Relaxed structures: amorphous Ge38As31Te31

A learned potential made each cell by melting and quenching, and DFT then relaxed it at 0 K.

A cell of the glass, with its volume free (As30Ge37Te30), relaxed in r2SCAN+rVV10:
97
Lattice="13.9017 0 0 0 13.9017 0 0 0 13.9017" pbc="T T T"
Ge 7.038 9.483 0.169
Ge 7.933 0.759 0.285
Te 1.13 11.602 0.419
As 8.26 3.252 0.457
As 1.837 1.289 0.594
Te 5.346 0.913 0.837
Te 8.588 7.337 0.818
Ge 10.484 3.892 1.337
Te 12.439 7.44 1.634
As 11.974 1.892 1.666
As 2.952 3.293 1.705
Ge 12.92 13.003 1.66
Ge 1.314 7.29 1.79
As 6.324 3.905 1.949
Ge 9.681 11.491 1.889
As 0.987 4.742 2.008
Te 4.529 7.799 2.026
As 11.952 10.708 2.194
Ge 2.346 10.119 2.289
Ge 6.797 6.355 2.444
Te 9.128 0.08 2.649
Te 4.284 12.017 2.623
Te 7.649 10.099 2.827
Ge 13.132 3.173 3.54
Te 9.849 4.769 3.735
As 1.132 1.519 3.774
Ge 11.601 6.699 3.969
As 13.642 13.426 4.016
As 7.132 3.147 4.216
Ge 1.388 11.58 4.17
Ge 7.212 12.517 4.228
As 0.973 7.825 4.622
Ge 4.806 8.373 4.595
Ge 11.674 10.413 4.595
Te 3.433 4.763 4.844
As 5.812 1.163 4.906
As 6.966 7.087 4.872
As 4.984 10.97 4.895
As 10.213 8.455 4.983
As 13.485 5.856 5.282
Ge 5.965 4.913 5.522
As 10.708 12.457 5.653
Te 11.5 2.323 5.789
Ge 3.022 7.145 5.853
Te 13.899 9.983 6.028
As 8.593 11.156 5.969
Ge 3.555 0.467 6.052
As 3.006 11.923 6.073
As 1.361 1.619 6.21
Ge 13.086 0.714 7.071
As 8.572 0.701 7.192
Ge 6.415 1.848 7.256
As 11.067 8.407 7.297
Te 8.991 4.722 7.437
As 12.432 6.346 7.41
As 12.288 12.343 7.6
Ge 0.868 3.724 7.657
As 6.334 4.313 7.909
Ge 7.774 12.375 7.925
Te 6.911 8.48 7.967
Ge 9.151 7.195 8.3
Ge 2.968 6.762 8.381
Te 3.708 10.408 8.422
Te 4.308 0.718 8.649
Ge 11.36 3.347 8.901
Te 3.251 4.202 8.893
Te 0.462 7.545 8.972
Ge 5.523 12.25 9.135
Ge 9.716 1.413 9.247
Te 13.786 1.822 9.389
Ge 10.947 13.133 9.569
Te 9.257 11.124 9.701
Ge 4.231 8.189 10.125
As 13.357 5.537 10.398
Te 7.458 1.829 10.668
As 13.572 10.48 10.736
Ge 6.788 8.731 10.752
Te 9.405 7.18 10.921
Te 5.789 6.227 11.151
Ge 1.916 11.446 11.587
Te 12.532 12.741 11.616
Ge 11.916 7.066 11.747
Te 5.743 12.257 11.734
Te 10.829 3.359 11.765
Ge 8.208 4.163 11.902
Te 2.541 1.404 11.98
As 1.373 5.418 11.972
Ge 8.354 13.14 11.952
Te 3.148 9.1 12.396
Ge 4.96 2.4 12.467
As 13.001 9.075 12.709
Ge 1.096 7.62 13.14
Te 9.394 10.81 13.305
As 13.515 1.97 13.596
Ge 11.682 5.369 13.6
Ge 0.004 4.357 13.727
Te 4.083 4.715 13.706

A cell of the glass, with its volume free (As32Ge39Te32), relaxed in r2SCAN+rVV10:
103
Lattice="14.4147 0 0 0 14.4147 0 0 0 14.4147" pbc="T T T"
Te 1.546 7.903 0.146
As 2.067 1.262 0.208
As 1.491 11.401 0.329
Te 12.659 13.342 0.305
As 3.532 4.224 0.434
Te 5.712 7.731 0.542
Ge 5.321 10.383 0.613
Ge 6.093 0.381 0.707
Te 12.31 8.561 0.92
Te 8.962 2.681 1.383
Ge 3.404 6.53 1.356
Te 9.327 11.649 1.379
Ge 3.794 0.231 1.673
Te 0.109 5.267 1.66
As 9.742 6.366 2.04
Ge 2.781 12.467 2.127
Ge 10.575 9.676 2.512
As 12.908 3.359 2.564
Ge 7.436 0.997 2.706
Ge 8.262 4.626 2.941
Ge 13.697 7.493 2.897
As 4.415 10.798 2.921
Ge 12.954 13.15 2.91
As 11.4 0.66 3.516
As 5.873 4.806 3.458
Ge 11.39 5.091 3.469
As 9.091 8.057 3.688
As 6.158 12.394 3.688
Ge 3.116 7.063 3.8
Te 1.268 8.934 3.945
Te 0.963 13.146 3.931
Te 3.49 1.421 4.166
Ge 5.961 2.438 4.194
Te 12.288 10.794 4.166
Te 9.157 14.066 4.396
As 5.307 8.079 4.454
Te 14.051 2.893 4.887
As 12.583 6.622 4.94
Te 9.708 3.796 5.099
Ge 4.788 13.66 5.338
As 2.38 5.33 5.424
As 6.384 6.106 5.542
As 10.642 7.967 5.635
Te 7.29 10.969 5.749
As 12.097 1.34 5.754
As 3.964 9.6 5.883
As 6.811 2.41 6.523
Ge 10.912 11.647 6.528
As 3.087 12.485 6.527
Ge 4.417 5.452 6.849
As 2.674 2.051 6.947
Ge 10.075 5.808 6.869
As 0.988 6.842 6.852
Te 12.974 13.403 6.855
Ge 8.53 13.055 7.025
Ge 6.359 0.047 7.078
As 4.734 3.122 7.57
Ge 2.824 8.319 7.57
Ge 5.115 11.048 7.624
As 12.29 5.098 7.799
As 2.747 14.31 8.194
Te 9.855 1.2 8.424
Te 12.277 10.222 8.378
Te 6.553 8.324 8.529
Te 13.689 2.017 8.794
Te 8.566 5.03 8.943
As 4.307 6.852 8.896
Te 1.403 5.269 8.98
Te 2.015 10.313 8.987
Ge 10.847 3.579 9.169
As 4.982 14.281 9.199
As 12.229 7.027 9.261
Ge 12.146 14.252 9.392
Ge 4.927 2.22 9.883
Te 8.473 12.304 9.928
Ge 8.555 0.505 10.677
Ge 9.976 6.972 10.657
Ge 14.16 6.432 10.833
Ge 0.944 8.72 10.784
Ge 11.807 11.409 10.806
Ge 0.559 1.806 11.021
Ge 7.419 7.902 11.011
As 7.005 2.455 11.2
Ge 2.876 2.692 11.298
Te 0.598 13.584 11.359
Ge 11.24 3.323 11.635
Ge 8.221 10.15 11.716
As 5.105 5.231 11.842
Te 10.651 9.374 12.247
Te 14.048 10.469 12.182
Ge 5.215 7.662 12.293
Te 10.487 0.927 12.405
Ge 2.842 8.529 12.408
As 2.725 4.86 12.509
As 3.598 0.863 12.717
Te 13.649 3.335 12.699
Te 10.069 5.3 12.809
Te 3.542 11.112 13.094
Te 7.056 13.296 13.222
Ge 5.727 2.046 13.323
Ge 7.565 10.878 14.021
Ge 0.744 13.643 13.987
As 5.865 4.384 14.054

A cell of the glass, with its volume free (As30Ge37Te30), relaxed in r2SCAN+rVV10:
97
Lattice="14.079 0 0 0 14.079 0 0 0 14.079" pbc="T T T"
Ge 5.829 1.306 0.176
Ge 8.246 5.03 0.156
Ge 4.893 6.822 0.203
Ge 1.845 1.858 0.523
Te 12.074 5.387 0.875
As 5.716 3.474 1.3
As 0.135 0.349 1.393
Te 2.633 6.034 1.452
Te 6.733 7.924 1.616
As 1.46 12.226 1.597
Te 6.969 13.567 1.647
Ge 3.297 3.531 1.661
As 11.485 11.244 1.652
Ge 12.827 7.738 1.761
As 10.684 8.903 1.885
Ge 5.58 10.359 2.2
Te 3.015 9.555 2.354
As 3.279 12.995 3.055
Te 10.299 0.398 3.154
As 13.117 11.381 3.578
As 14.025 1.328 3.683
As 0.137 5.321 3.889
As 14.023 7.778 3.915
As 6.426 0.085 4.147
Te 7.283 2.612 4.217
Te 3.526 2.964 4.256
Ge 12.401 13.662 4.403
Ge 2.163 0.576 4.467
Te 10.604 4.306 4.484
Te 8.926 10.683 4.459
Ge 2.993 10.978 4.648
Ge 5.811 5.377 4.706
Ge 8.676 13.283 4.886
Te 7.63 7.368 5.078
Ge 11.453 10.298 5.055
Te 3.684 7.231 5.199
Ge 2.162 5.087 5.261
As 11.969 7.938 5.338
Te 5.606 10.828 5.272
Ge 12.823 4.669 5.822
Ge 9.071 2.713 6.131
Ge 9.704 6.197 6.397
Ge 1.614 9.562 6.544
Te 0.016 2.568 6.731
As 11.655 13.825 6.839
Ge 9.294 0.395 7.024
Te 2.674 14.019 7.009
Ge 6.578 8.961 7.104
As 5.719 5.032 7.21
Ge 11.77 11.377 7.22
Ge 13.803 7.761 7.368
As 5.08 0.94 7.513
Ge 2.002 4.204 7.55
Te 0.244 11.714 7.476
As 12.197 5.902 7.863
Ge 4.564 7.407 7.862
Ge 4.237 3.229 8.068
Te 8.117 4.401 8.053
As 2.079 6.445 8.608
Te 9.327 8.223 8.651
Te 3.271 9.793 8.721
Ge 13.076 0.691 8.813
Te 7.575 11.729 9.2
Ge 10.984 10.188 9.301
Ge 8.79 0.02 9.521
As 13.283 4.422 9.457
Te 11.339 2.624 9.698
As 5.133 14.044 9.794
Te 13.27 8.892 9.884
As 6.963 1.626 10.306
As 12.37 12.883 10.412
Te 4.307 3.77 10.647
Te 5.794 7.327 10.744
As 0.892 1.706 10.782
Ge 3.371 1.344 10.978
As 1.865 6.29 11.026
Ge 13.384 6.419 11.023
Ge 9.453 11.268 10.95
Ge 8.305 7.917 11.061
Ge 2.044 8.88 11.154
Te 1.726 12.122 11.236
As 10.311 13.467 11.561
Te 9.385 5.592 11.767
As 13.987 13.826 12.031
As 7.546 0.785 12.571
Ge 4.171 8.538 12.552
As 8.62 9.749 12.67
Te 0.7 3.355 12.822
Ge 11.604 6.734 12.756
As 5.888 4.774 13.281
Te 5.196 10.921 13.309
As 3.604 0.631 13.374
Ge 10.838 9.038 13.493
As 12.626 10.778 13.505
Te 9.19 2.506 13.625
Ge 2.915 12.313 13.567
Te 0.263 8.806 13.922

A cell of the glass, with its volume free (As32Ge39Te32), relaxed in r2SCAN+rVV10:
103
Lattice="14.3232 0 0 0 14.3232 0 0 0 14.3232" pbc="T T T"
Ge 6.829 1.862 0.149
As 7.907 13.812 0.176
Ge 13.621 11.637 0.277
Ge 11.036 3.512 0.475
Ge 8.613 8.972 0.534
Te 8.29 4.165 0.618
Ge 5.591 12.875 0.613
Te 10.967 1.089 1.449
As 3.919 0.112 1.502
As 4.842 7.144 1.545
Ge 5.293 10.63 1.545
Ge 3.68 3.494 1.692
Te 13.267 9.497 1.739
Te 2.717 10.102 1.835
Ge 8.895 11.105 1.941
Ge 0.305 4.534 2.014
Ge 7.35 7.451 2.075
Te 0.177 13.181 2.116
As 5.452 1.847 2.242
Te 1.471 2.26 2.377
Te 12.091 4.679 2.786
As 3.931 5.462 3.143
As 1.649 6.465 3.07
Ge 12.031 13.33 3.051
Ge 8.783 3.859 3.302
Te 6.936 9.849 3.485
Te 7.985 13.909 3.701
Te 9.04 6.464 3.78
Ge 10.896 2.39 3.878
Te 10.774 10.769 3.921
Ge 2.918 10.496 4.436
Te 4.574 12.553 4.539
As 6.813 3.445 4.755
As 2.464 14.057 4.808
Te 12.869 0.245 5.278
Te 13.099 7.502 5.378
Te 4.276 8.566 5.536
Ge 9.299 12.442 5.476
Ge 7.374 1.248 5.613
As 3.61 1.75 5.586
Ge 1.105 6.326 5.573
Te 0.622 10.925 5.662
Te 0.403 3.799 6.366
Te 10.512 4.702 6.401
As 6.448 6.465 6.56
Te 9.114 8.883 6.624
Ge 7.904 4.506 6.737
As 4.537 4.856 6.729
As 10.878 13.763 6.768
Ge 1.806 12.936 6.885
As 5.373 0.754 7.034
As 9.322 1.3 7.215
Ge 2.49 7.634 7.301
As 7.629 12.139 7.342
Ge 2.156 2.084 7.598
Ge 10.209 6.863 7.936
Ge 12.519 7.849 7.948
As 12.449 10.349 8.105
Ge 5.336 2.956 8.179
As 0.599 0.232 8.318
Ge 13.008 4.564 8.365
Te 3.623 11.821 8.428
As 7.88 14.26 8.671
As 3.52 5.918 8.767
Ge 8.391 10.234 8.788
Ge 5.815 6.813 8.912
Ge 2.153 9.61 8.876
As 7.614 3.429 8.984
Te 0.005 6.753 9.472
As 3.392 2.611 9.6
Ge 14.311 10.518 9.64
As 10.75 11.004 9.827
As 11.602 13.356 9.834
Te 13.267 2.492 10.009
Te 5.89 9.203 10.05
As 2.197 14.024 10.226
As 6.992 5.288 10.457
Te 9.205 6.826 10.478
Ge 11.067 3.904 10.634
Ge 9.43 14.214 10.581
Te 3.29 8.676 11.058
Ge 0.37 12.475 11.139
As 13.615 9.465 11.905
Te 9.6 2.036 12.008
As 12.682 13.72 11.982
Te 7.965 12.669 12.099
As 1.794 3.788 12.171
Ge 11.296 10.254 12.16
As 5.376 2.234 12.493
Te 1.361 1.226 12.551
Te 4.199 12.461 12.707
Ge 12.088 4.786 12.869
Ge 9.898 8.208 12.872
As 0.978 10.919 12.963
Ge 3.776 0.594 13.405
Te 5.148 6.182 13.435
Ge 3.895 3.9 13.567
As 11.468 12.279 13.565
Te 1.473 6.935 13.711
Te 6.337 9.617 13.675
Ge 0.142 4.662 13.816
Ge 13.465 7.995 13.933
As 11.443 6.755 14.181

A cell of the glass, with its volume free (As30Ge37Te30), relaxed in r2SCAN+rVV10:
97
Lattice="14.0178 0 0 0 14.0178 0 0 0 14.0178" pbc="T T T"
As 0.011 8.885 0.108
As 7.968 9.432 0.339
As 8.429 2.009 0.431
Te 4.896 11.92 0.36
Ge 8.698 4.543 0.62
Ge 3.589 6.315 0.559
Ge 7.499 11.875 0.678
Te 1.126 5.256 0.886
Ge 10.053 0.203 0.953
Ge 5.125 4.328 0.955
Te 11.946 11.564 1.632
Ge 13.746 13.477 1.668
As 2.662 1.225 1.758
Te 12.097 1.571 1.892
Ge 3.119 8.381 1.876
As 6.612 8.111 1.982
Te 10.004 8.967 1.961
As 6.902 1.059 2.218
Ge 3.884 13.156 2.475
As 8.461 13.169 2.576
As 4.946 9.589 3.012
As 2.121 11.5 3.24
Te 7.117 4.779 3.519
Te 11.352 5.327 3.639
Te 1.218 8.011 3.657
Te 3.478 4.38 3.779
Ge 8.303 8.351 3.802
As 0.538 13.181 3.979
Ge 12.442 11.76 4.227
Ge 10.504 1.705 4.307
Ge 7.84 2.231 4.27
Te 5.51 13.163 4.505
Ge 1.022 5.009 4.592
Ge 9.097 6.138 4.677
Te 0.015 2.41 4.833
Ge 3.774 1.38 4.882
As 4.957 7.958 4.929
Te 11.72 8.993 4.962
As 8.084 10.369 5.279
Ge 11.745 3.556 5.647
Ge 2.651 10.899 5.601
Te 10.933 13.394 5.69
As 5.883 2.394 5.825
Ge 5.35 4.963 5.771
As 2.695 8.434 5.801
Ge 6.124 9.512 6.488
Ge 13.965 0.27 6.666
As 13.375 7.554 6.67
Ge 7.989 5.66 6.814
Ge 9.857 9.462 6.759
Te 0.391 11.168 6.952
Ge 4.481 11.264 7.196
Te 1.365 5.217 7.316
Te 2.637 0.986 7.422
Ge 12.734 5.23 7.4
Te 9.199 3.46 7.497
Ge 6.302 1.248 7.979
As 9.168 7.475 8.125
Ge 4.595 13.488 8.318
Te 11.175 10.88 8.549
Ge 7.009 8.516 8.589
Te 8.573 0.099 8.677
Ge 12.547 8.583 8.738
Te 13.161 1.787 8.871
As 3.501 9.744 8.873
Ge 1.284 10.723 9.43
Te 5.673 3.185 9.643
Ge 11.715 13.735 9.838
Te 11.801 4.887 9.922
As 8.191 3.942 9.95
Te 5.44 6.968 9.971
Ge 10.887 7.327 9.991
Te 7.507 10.596 9.978
As 0.416 8.533 10.233
Ge 1.486 1.566 10.368
Te 2.024 4.28 10.666
Ge 4.954 10.556 10.671
Ge 8.777 1.674 10.785
Te 4.374 13.128 10.937
Te 13.828 12.33 11.262
As 10.977 1.168 11.771
Ge 13.091 9.692 11.941
As 5.385 8.532 12.12
As 10.773 8.589 12.123
As 3.097 7.675 12.476
As 8.011 12.815 12.451
As 7.116 1.092 12.553
Te 0.169 1.654 12.902
Te 6.699 5.093 12.922
As 13.959 6.707 12.885
As 10.424 13.057 12.857
Ge 2.071 3.439 13.123
Te 10.953 4.42 13.13
As 11.651 6.838 13.774
As 2.341 9.596 13.832
As 4.037 2.26 13.977
Ge 1.633 13.651 14.008

A cell of the glass, with its volume free (As32Ge39Te32), relaxed in r2SCAN+rVV10:
103
Lattice="14.3464 0 0 0 14.3464 0 0 0 14.3464" pbc="T T T"
Ge 13.933 10.146 0.102
As 1.492 3.042 0.203
Te 10.1 2.84 0.334
Te 11.92 13.542 0.303
As 3.919 3.035 0.548
Te 12.732 7.927 0.766
Ge 3.239 11.422 0.789
Ge 7.893 10.092 0.859
Ge 4.435 5.608 0.993
As 8.724 6.305 1.132
Ge 2.7 7.604 1.354
As 1.581 13.302 1.353
Te 6.551 13.969 1.648
Ge 13.755 12.125 1.698
As 10.656 4.953 1.837
As 7.03 2.864 1.92
Te 0.43 6.327 1.892
Ge 11.215 1.194 1.994
Te 9.905 11.452 2.089
Ge 6.701 5.277 2.159
Te 13.517 2.18 2.788
Ge 4.755 2.521 2.941
As 7.13 8.874 2.896
As 9.366 7.813 2.969
Te 4.356 10.952 3.089
Ge 8.448 13.223 3.281
Te 3.353 4.736 3.447
Ge 3.29 8.585 3.646
Te 2.179 14.293 3.672
Ge 8.441 2.562 3.914
As 9.988 0.633 4.039
As 10.093 4.4 4.191
Te 12.97 12.312 4.153
Ge 6.614 5.794 4.595
Ge 14.09 0.287 4.677
As 13.091 6.45 4.727
Te 4.966 0.859 5.041
Ge 13.086 3.956 4.956
As 8.965 6.467 5.021
Ge 7.611 10.113 4.977
As 6.836 12.422 4.981
As 1.346 9.116 5.062
As 4.884 7.438 5.31
As 1 6.781 5.829
Ge 7.071 2.094 5.909
Te 10.078 9.921 5.867
Te 1.085 3.145 6.023
Ge 6.165 4.252 6.514
As 4.465 10.845 6.628
As 6.161 9.036 6.684
Te 11.572 2.496 6.844
As 12.006 6.624 7.027
Ge 14.121 1.092 7.143
Ge 3.457 6.649 7.332
As 2.423 9.631 7.277
Ge 7.453 12.799 7.33
As 3.891 4.087 7.475
Te 2.505 13.834 7.565
Ge 8.002 0.777 7.8
Ge 9.487 11.493 7.825
Ge 0.89 11.596 7.879
As 14.227 7.26 8.01
Te 8.061 4.902 8.193
Te 11.604 12.925 8.3
Ge 12.341 4.554 8.385
Ge 10.381 0.883 8.582
Ge 5.5 11.886 8.676
As 0.354 5.027 9.056
As 5.121 7.088 9.536
Te 9.713 7.733 9.497
Te 6.468 1.149 9.849
As 4.704 4.673 9.769
Ge 9.191 10.249 9.932
Ge 3.538 13.013 9.862
Ge 6.911 3.701 10.177
Te 1.519 1.977 10.346
As 10.703 4.451 10.252
Te 2.07 10.879 10.289
Te 6.545 10.253 10.479
Te 13.345 9.295 10.631
Te 2.727 7.301 10.78
Te 10.749 1.896 10.949
As 14.329 5.723 11.424
Te 14.116 13.142 11.384
Ge 7.152 7.31 11.48
Ge 11.374 7.741 11.562
Ge 2.971 0.344 11.888
As 3.607 5.102 11.945
Ge 10.207 11.142 12.038
Ge 1.455 3.846 12.149
As 11.999 5.362 12.133
Ge 4.222 9.722 12.301
Te 7.599 4.725 12.448
Ge 12.74 11.126 12.395
Te 8.631 13.156 12.62
Te 4.998 1.802 12.841
As 13.393 0.759 13.004
As 4.574 12.138 13.229
Te 9.779 8.964 13.495
Ge 1.362 0.668 13.844
Te 5.814 8.124 13.781
As 2.003 9.512 14.196
Ge 6.811 12.1 14.218
